Relaxed point defects in In7Te10 (R32)

Each is one defect in a periodic cell, named by the atoms that it adds and removes. Nearby atoms may have rearranged, and its site needn't be the most stable one. Unless it was free, the lattice is the bulk crystal's, which may come from another functional.

One interstitial H atom (HIn28Te40, charge +1), loosely relaxed in HSE06:
69
Lattice="-7.4991 -12.9888 0 -14.9981 0 0 0 -8.6592 -12.6777" pbc="T T T"
Te -7.508 -13.014 -12.658
Te -8.669 -8.876 -12.378
Te -11.864 -19.927 -11.494
Te -18.788 -18.633 -11.507
In -17.334 -16.219 -11.516
In -12.919 -15.841 -11.519
Te -14.301 -13.382 -11.513
In -14.645 -19.653 -11.421
In -15.024 -8.666 -11.332
In -6.323 -17.35 -11.154
In -11.914 -11.882 -11.144
In -4.315 -9.778 -11.129
H -7.941 -9.738 -11.06
Te -12.466 -9.27 -10.261
Te -8.259 -19.158 -10.228
Te -16.793 -10.572 -10.199
Te -6.265 -15.131 -9.567
Te -9.99 -13.001 -9.557
Te -6.286 -10.841 -9.538
Te -12.481 -16.718 -8.855
Te -16.813 -15.386 -8.86
Te -8.261 -6.825 -8.853
In -19.344 -16.214 -7.953
In -11.877 -14.123 -7.933
In -6.294 -8.627 -7.915
In -15.029 -17.276 -7.753
Te -14.252 -12.579 -7.593
In -12.919 -10.08 -7.58
Te -3.782 -7.333 -7.584
In -14.795 -6.129 -7.561
Te -11.971 -6.053 -7.585
In -17.286 -9.735 -7.529
Te -8.98 -17.314 -6.386
Te -7.506 -12.968 -6.447
Te -18.06 -12.113 -6.423
Te -10.528 -9.524 -6.374
Te -14.993 -8.651 -6.294
Te -19.476 -15.603 -5.182
In -7.3 -15.505 -5.218
In -9.792 -11.882 -5.197
In -5.424 -11.537 -5.172
Te -6.771 -9.046 -5.152
Te -11.298 -14.28 -5.147
In -7.553 -4.339 -4.966
In -13.806 -12.98 -4.821
In -4.387 -7.501 -4.811
In -11.866 -5.444 -4.808
Te -15.792 -14.78 -3.895
Te -9.329 -6.248 -3.885
Te -4.983 -4.903 -3.907
Te -17.486 -8.656 -3.22
Te -13.786 -6.53 -3.201
Te -13.893 -10.878 -3.076
Te -0.763 -2.505 -2.552
Te -19.971 -12.386 -2.506
Te -9.298 -11.057 -2.523
In -11.815 -11.873 -1.605
In -19.39 -9.779 -1.613
In -13.82 -4.308 -1.619
In -7.529 -13 -1.438
In -7.147 -1.949 -1.367
Te -6.769 -8.265 -1.263
In -5.405 -5.794 -1.242
In -9.826 -5.424 -1.229
Te -11.293 -3.018 -1.236
Te -4.361 -1.732 -1.238
Te -15.022 -8.629 -0.125
Te -2.997 -5.217 -0.081
Te -10.527 -7.771 -0.017

One interstitial H atom (HIn28Te40, atomic moments summing to 0.6 μB), relaxed in HSE06:
69
Lattice="-7.4991 -12.9888 0 -14.9981 0 0 0 -8.6592 -12.6777" pbc="T T T"
Te -3.35 -13.868 -12.348
In -14.829 -19.832 -11.555
Te -12.005 -19.92 -11.527
Te -18.846 -18.64 -11.499
In -17.323 -16.252 -11.453
In -12.943 -15.854 -11.508
Te -14.265 -13.365 -11.471
In -6.402 -17.422 -11.315
In -15.013 -8.679 -11.33
In -4.38 -9.759 -11.163
In -11.854 -11.859 -11.14
Te -8.295 -19.155 -10.228
Te -16.835 -10.561 -10.244
Te -12.46 -9.244 -10.245
Te -6.297 -15.094 -9.791
Te -6.306 -10.843 -9.557
Te -9.972 -12.906 -9.452
Te -12.428 -16.714 -8.851
Te -16.698 -15.378 -8.852
Te -8.262 -6.831 -8.879
H -7.425 -15.787 -8.739
In -11.876 -14.111 -7.919
In -6.313 -8.636 -7.948
In -14.979 -17.332 -7.77
In -19.298 -16.004 -7.737
Te -14.245 -12.561 -7.604
In -12.894 -10.07 -7.571
In -17.305 -9.752 -7.572
Te -3.786 -7.345 -7.602
In -14.714 -6.134 -7.584
Te -11.92 -5.997 -7.597
Te -8.834 -17.134 -6.615
Te -7.492 -13.002 -6.403
Te -18.01 -12.105 -6.366
Te -10.516 -9.495 -6.343
Te -15.014 -8.643 -6.336
In -9.803 -11.878 -5.201
In -5.415 -11.533 -5.19
Te -6.765 -9.042 -5.164
In -7.234 -15.507 -5.085
Te -11.296 -14.281 -5.132
In -7.505 -4.352 -4.987
Te -19.447 -15.597 -4.787
In -13.818 -12.986 -4.826
In -4.373 -7.532 -4.826
In -11.86 -5.443 -4.813
Te -15.762 -14.816 -3.938
Te -9.313 -6.252 -3.898
Te -4.925 -4.926 -3.911
Te -13.797 -10.794 -3.201
Te -17.472 -8.626 -3.191
Te -13.802 -6.521 -3.208
Te -19.981 -12.397 -2.519
Te -9.309 -11.084 -2.51
Te -0.831 -2.539 -2.482
In -11.854 -11.879 -1.621
In -19.364 -9.807 -1.617
In -13.821 -4.316 -1.587
In -7.539 -13.013 -1.436
Te -6.788 -8.297 -1.396
In -5.49 -5.781 -1.279
In -9.86 -5.409 -1.258
In -7.337 -1.776 -1.262
Te -4.505 -1.721 -1.259
Te -11.323 -2.994 -1.245
Te -16.515 -12.975 -0.05
Te -15.05 -8.62 -0.091
Te -10.548 -7.756 -0.033
Te -7.57 -4.31 -0.039

One interstitial H atom (HIn28Te40, charge -1), loosely relaxed in HSE06:
69
Lattice="-7.4991 -12.9888 0 -14.9981 0 0 0 -8.6592 -12.6777" pbc="T T T"
Te -3.177 -13.857 -12.439
Te -11.965 -19.948 -11.5
In -14.788 -19.84 -11.519
In -12.906 -15.86 -11.476
Te -14.219 -13.366 -11.462
Te -18.805 -18.563 -11.413
In -17.247 -16.184 -11.31
In -15.014 -8.748 -11.276
In -6.381 -17.439 -11.204
In -11.829 -11.837 -11.12
In -4.364 -9.798 -11.143
H -8.666 -15.584 -10.697
Te -8.297 -19.25 -10.224
Te -16.835 -10.637 -10.208
Te -12.433 -9.23 -10.228
Te -7.245 -15.27 -9.81
Te -6.274 -10.898 -9.53
Te -9.955 -12.763 -9.354
Te -12.29 -16.728 -8.848
Te -8.206 -6.85 -8.84
Te -16.581 -15.403 -8.73
In -19.543 -15.492 -7.901
In -11.821 -14.124 -7.898
In -6.282 -8.689 -7.923
In -14.86 -17.353 -7.763
Te -14.181 -12.553 -7.596
Te -3.763 -7.385 -7.554
In -14.733 -6.094 -7.578
Te -11.978 -5.836 -7.621
In -12.842 -10.053 -7.549
In -17.257 -9.786 -7.534
Te -7.468 -13.047 -6.371
Te -18.012 -12.144 -6.354
Te -10.488 -9.485 -6.272
Te -14.977 -8.651 -6.33
Te -1.427 -4.392 -6.252
In -9.753 -11.884 -5.169
In -7.228 -15.581 -5.067
Te -11.27 -14.28 -5.108
In -5.397 -11.582 -5.125
Te -6.731 -9.08 -5.14
In -7.418 -4.384 -4.982
In -11.851 -5.38 -4.871
Te -19.452 -15.569 -4.8
In -13.777 -12.965 -4.818
In -4.339 -7.554 -4.773
Te -15.722 -14.822 -3.998
Te -9.299 -6.216 -3.921
Te -4.89 -4.965 -3.819
Te -13.752 -10.781 -3.177
Te -17.424 -8.688 -3.181
Te -13.682 -6.542 -3.173
Te -9.261 -11.109 -2.468
Te -19.947 -12.383 -2.441
Te -0.805 -2.563 -2.435
In -11.816 -11.888 -1.601
In -13.77 -4.323 -1.581
In -19.313 -9.785 -1.542
In -7.503 -13.055 -1.38
Te -6.74 -8.321 -1.332
In -9.814 -5.388 -1.277
In -7.323 -1.758 -1.323
In -5.447 -5.812 -1.162
Te -11.278 -2.977 -1.203
Te -4.484 -1.724 -1.247
Te -16.471 -12.946 -0.072
Te -10.534 -7.74 -0.064
Te -7.539 -4.251 -0.05
Te -15.021 -8.619 -0.029
